Relaxed structures from a DFT study of Al on In's site at the coherent twin boundary on (111) in InAs (F-43m)

They can include metastable forms and reference structures, such as a clean host or a free molecule. Learned potentials proposed many of the starting structures, and made any amorphous part.

A guest at one site (AlAs120In119), relaxed in r2SCAN:
240
Lattice="12.9594 -7.4821 0 0 14.9643 0 0 0 35.287" pbc="T T T"
As 0.002 0.002 2.484
As 6.482 -3.739 2.634
As 10.802 -3.741 2.633
As 4.32 0.004 2.634
As 8.642 0.002 2.633
As 2.162 3.741 2.634
As 6.482 3.743 2.634
As 10.803 3.745 2.634
As 0.002 7.484 2.634
As 4.322 7.484 2.633
As 8.643 7.486 2.633
As 2.16 11.227 2.633
In 8.642 -4.986 3.514
In 2.14 -1.231 3.477
In 6.481 -1.244 3.512
In 10.802 -1.246 3.512
In 0.002 2.47 3.476
In 4.322 2.497 3.514
In 8.643 2.497 3.512
In 2.163 6.237 3.512
In 6.483 6.238 3.512
In 10.823 6.251 3.477
In 0.003 9.979 3.514
In 4.321 9.979 3.512
As 2.148 -1.236 6.128
As 0.001 2.484 6.128
As 10.813 6.246 6.128
As 8.64 -4.984 6.157
As 6.479 -1.241 6.156
As 10.8 -1.246 6.156
As 4.321 2.498 6.158
As 8.643 2.498 6.156
As 2.162 6.237 6.156
As 6.482 6.241 6.156
As 0.001 9.979 6.158
As 4.318 9.98 6.156
In 10.803 -6.232 7.037
In 4.31 -2.483 7.026
In 8.638 -2.491 7.043
In 2.159 1.25 7.037
In 10.802 1.249 7.044
In 6.482 1.253 7.044
In 0.002 4.979 7.026
In 4.323 4.992 7.044
In 8.652 4.998 7.027
In 2.16 8.731 7.044
In 6.48 8.735 7.043
In 0.001 12.476 7.037
As 10.799 -6.233 9.693
As 4.315 -2.489 9.685
As 8.637 -2.491 9.698
As 2.158 1.25 9.693
As 10.799 1.249 9.698
As 6.48 1.251 9.698
As -0.001 4.986 9.685
As 4.321 4.991 9.698
As 8.643 4.994 9.685
As 2.158 8.731 9.698
As 6.478 8.733 9.697
As -0.001 12.474 9.693
In 8.639 -4.986 10.577
In 12.958 -4.986 10.577
In 2.158 -1.244 10.577
In 6.474 -1.245 10.575
In 10.801 -1.248 10.575
In 4.318 2.496 10.576
In 8.64 2.501 10.575
In 12.958 2.498 10.577
In 2.156 6.235 10.575
In 6.482 6.238 10.575
In 10.799 6.238 10.577
In 4.317 9.983 10.575
As 8.638 -4.987 13.222
As 12.958 -4.986 13.223
As 2.158 -1.245 13.223
As 6.477 -1.246 13.221
As 10.799 -1.246 13.221
As 4.318 2.496 13.222
As 8.638 2.497 13.221
As 12.958 2.497 13.223
As 2.157 6.236 13.221
As 6.479 6.236 13.221
As 10.798 6.237 13.223
As 4.318 9.98 13.221
In 12.957 -7.481 14.105
In 6.478 -3.74 14.105
In 10.797 -3.74 14.106
In 4.318 0.002 14.106
In 8.637 0.001 14.101
In 12.957 0.002 14.105
In 2.158 3.743 14.106
In 6.477 3.742 14.105
In 10.797 3.743 14.106
In 4.318 7.484 14.101
In 8.638 7.484 14.106
In 2.158 11.225 14.106
As 8.637 0 16.749
As 4.317 7.482 16.749
As 12.957 -7.482 16.752
As 6.478 -3.741 16.752
As 10.797 -3.741 16.752
As 4.318 0 16.752
As 12.957 0.001 16.752
As 2.158 3.741 16.752
As 6.477 3.741 16.752
As 10.797 3.741 16.753
As 8.637 7.482 16.752
As 2.157 11.223 16.752
In 8.637 -2.493 17.635
In 12.957 -2.494 17.634
In 2.157 1.247 17.635
In 6.478 1.246 17.635
In 10.796 1.246 17.635
In 4.317 4.989 17.635
In 8.637 4.988 17.635
In 12.957 4.988 17.635
In 2.158 8.729 17.635
In 6.476 8.729 17.635
In 10.797 8.729 17.635
In 4.317 12.47 17.634
As 8.638 -2.495 20.282
As 12.958 -2.495 20.281
As 2.158 1.245 20.282
As 6.478 1.245 20.282
As 10.797 1.245 20.282
As 4.318 4.987 20.282
As 8.637 4.986 20.281
As 12.958 4.987 20.282
As 2.159 8.728 20.282
As 6.477 8.727 20.282
As 10.798 8.727 20.282
As 4.318 12.469 20.281
In 12.957 -4.989 21.164
In 6.477 -1.25 21.166
In 10.798 -1.249 21.166
In 4.318 2.492 21.163
In 8.637 2.493 21.166
In 12.957 2.492 21.163
In 2.157 6.234 21.166
In 6.478 6.233 21.166
In 10.797 6.233 21.164
In 4.318 9.975 21.166
In 8.637 9.974 21.163
In 2.158 13.715 21.164
As 6.479 -1.252 23.812
As 10.801 -1.249 23.812
As 0 2.491 23.81
As 4.318 2.49 23.808
As 8.638 2.492 23.812
As 2.158 6.233 23.812
As 6.479 6.23 23.812
As 10.799 6.232 23.81
As -0.001 9.974 23.808
As 4.321 9.974 23.812
As 8.64 9.972 23.808
As 2.16 13.714 23.81
In 10.799 -3.744 24.698
In 4.319 -0.003 24.698
In 8.639 -0.003 24.696
In 2.159 3.737 24.698
In 6.475 3.736 24.703
In 10.799 3.738 24.698
In -0.001 7.483 24.703
In 4.319 7.479 24.696
In 8.639 7.479 24.698
In 2.159 11.22 24.698
In 6.483 11.218 24.702
In -0.001 14.961 24.696
As 10.802 -3.743 27.354
As 4.322 -0.005 27.354
As 8.641 -0.004 27.35
As 2.161 3.739 27.354
As 6.471 3.732 27.359
As 10.799 3.737 27.354
As 0.002 7.49 27.359
As 4.322 7.478 27.35
As 8.64 7.477 27.354
As 2.163 11.22 27.354
As 6.491 11.214 27.359
As 0.001 14.961 27.351
In 6.484 -1.253 28.232
In 10.803 -1.247 28.233
In 0.002 2.49 28.233
In 8.638 2.49 28.233
In 2.161 6.235 28.232
In 6.479 6.229 28.233
In 10.802 6.231 28.233
In 4.325 9.972 28.232
In 8.652 9.967 28.249
In 2.161 13.714 28.233
In 4.311 2.484 28.25
In 0.002 9.985 28.25
As 8.662 -5.002 30.899
As 6.486 -1.253 30.877
As 10.803 -1.244 30.877
As 0.002 2.492 30.877
As 4.301 2.48 30.9
As 8.636 2.49 30.877
As 2.161 6.238 30.877
As 6.478 6.229 30.877
As 10.801 6.232 30.877
As 0.002 9.997 30.9
As 4.327 9.972 30.877
As 2.163 13.714 30.878
In 10.826 -6.251 31.792
In 4.324 -2.497 31.755
In 8.648 -2.499 31.758
In 2.138 1.231 31.792
In 6.477 1.241 31.759
In 10.802 1.251 31.758
In 0.003 4.988 31.754
In 4.317 4.983 31.759
In 8.641 4.985 31.755
In 2.163 8.733 31.759
In 6.488 8.724 31.758
In 0.002 12.495 31.792
As 4.326 -2.496 34.398
As 8.662 -2.509 34.403
As 2.04 1.177 34.45
As 6.459 1.236 34.404
As 10.805 1.273 34.404
As 0.003 4.992 34.398
As 4.302 4.973 34.404
As 8.638 4.985 34.399
As 6.506 8.719 34.403
As 2.16 8.754 34.404
As 10.924 -6.305 34.45
As 0.002 12.611 34.45
In 10.825 -3.776 35.277
In 6.489 -3.744 35.276
Al 0.003 0 35.279
In 4.28 -0.002 35.277
In 8.643 0.001 35.275
In 2.14 3.706 35.278
In 6.476 3.737 35.276
In 10.822 3.779 35.278
In 0.003 7.49 35.276
In 4.323 7.482 35.275
In 8.684 7.48 35.276
In 2.143 11.261 35.277
